Relaxed crystal structures

Na2CuCl4 (C2/m), relaxed in r2SCAN:
{"group": "C2/m", "cell": {"a": 7.975, "b": 10.733, "c": 3.888, "beta": 90.78}, "sites": [["Na", "4e", 0.25, 0.25, 0], ["Cu", "2c", 0, 0, 0.5], ["Cl", "4h", 0, 0.2181, 0.5], ["Cl", "4i", 0.2206, 0, 0.8797]]}

Na2OsCl6 (P21/c), relaxed in r2SCAN:
{"group": "P2_1/n", "cell": {"a": 6.557, "b": 6.868, "c": 9.517, "beta": 93.58}, "sites": [["Os", "2a", 0, 0, 0], ["Na", "4e", 0.5334, 0.8978, 0.2264], ["Cl", "4e", 0.1302, 0.028, 0.2349], ["Cl", "4e", 0.7107, 0.1822, 0.0571], ["Cl", "4e", 0.1641, 0.2867, 0.9445]]}

NaMnCl4 (Fdd2), relaxed in r2SCAN:
{"group": "Fdd2", "cell": {"a": 13.109, "b": 11.565, "c": 7.632}, "sites": [["Mn", "8a", 0, 0, 0], ["Na", "8a", 0, 0, 0.4862], ["Cl", "16b", 0.1742, 0.144, 0.031], ["Cl", "16b", 0.0703, 0.8838, 0.2043]]}

NaMn2Cl6 (C2), relaxed in r2SCAN:
{"group": "C2", "cell": {"a": 6.383, "b": 10.814, "c": 5.684, "beta": 89.64}, "sites": [["Mn", "2a", 0, 0, 0], ["Mn", "2b", 0, 0.3354, 0.5], ["Na", "2b", 0, 0.6697, 0.5], ["Cl", "4c", 0.829, 0.4861, 0.252], ["Cl", "4c", 0.3216, 0.3465, 0.241], ["Cl", "4c", 0.8652, 0.17, 0.2496]]}

CuFeCl4 (P-42c), relaxed in r2SCAN:
{"group": "P-42c", "cell": {"a": 5.401, "c": 10.167}, "sites": [["Cu", "2e", 0, 0, 0], ["Fe", "2b", 0.5, 0, 0.25], ["Cl", "8n", 0.2607, 0.2377, 0.1249]]}

CuMnCl4 (I-4), relaxed in r2SCAN:
{"group": "I-4", "cell": {"a": 6.548, "c": 7.644}, "sites": [["Cu", "2a", 0, 0, 0], ["Mn", "2c", 0, 0.5, 0.25], ["Cl", "8g", 0.1957, 0.263, 0.0916]]}

CuCrCl4 (P1), relaxed in r2SCAN:
{"group": "P1", "cell": {"a": 4.841, "b": 5.7, "c": 6.301, "alpha": 112.03, "beta": 111.91, "gamma": 91.45}, "sites": [["Cu", "1a", 0, 0, 0], ["Cr", "1a", 0.1666, 0.7467, 0.5028], ["Cl", "1a", 0.147, 0.1392, 0.7616], ["Cl", "1a", 0.3342, 0.8417, 0.2519], ["Cl", "1a", 0.5844, 0.6611, 0.7461], ["Cl", "1a", 0.875, 0.3516, 0.2533]]}

NaNiCl4 (Fdd2), relaxed in r2SCAN:
{"group": "Fdd2", "cell": {"a": 12.712, "b": 11.19, "c": 7.584}, "sites": [["Ni", "8a", 0, 0, 0], ["Na", "8a", 0, 0, 0.484], ["Cl", "16b", 0.1768, 0.1409, 0.033], ["Cl", "16b", 0.0678, 0.8821, 0.2]]}

CuNiCl4 (I-4), relaxed in r2SCAN:
{"group": "I-4", "cell": {"a": 5.424, "c": 10.011}, "sites": [["Cu", "2a", 0, 0, 0], ["Ni", "2c", 0, 0.5, 0.25], ["Cl", "8g", 0.2287, 0.2595, 0.126]]}

CuFeCl4 (I-4), relaxed in r2SCAN:
{"group": "I-4", "cell": {"a": 5.444, "c": 10.188}, "sites": [["Cu", "2a", 0, 0, 0], ["Fe", "2c", 0, 0.5, 0.25], ["Cl", "8g", 0.2326, 0.2581, 0.1258]]}

Rb2CuCl4 (Cmce), relaxed in r2SCAN:
{"group": "Cmce", "cell": {"a": 15.664, "b": 7.148, "c": 7.148}, "sites": [["Cu", "4a", 0, 0, 0], ["Rb", "8d", 0.3613, 0, 0], ["Cl", "8d", 0.1507, 0, 0], ["Cl", "8f", 0, 0.225, 0.225]]}

NaMnCl3 (R-3), relaxed in r2SCAN:
{"group": "R-3", "cell": {"a": 6.573, "c": 18.606}, "sites": [["Na", "6c", 0, 0, 0.353], ["Mn", "6c", 0, 0, 0.1599], ["Cl", "18f", 0.3232, 0.0278, 0.2443]]}
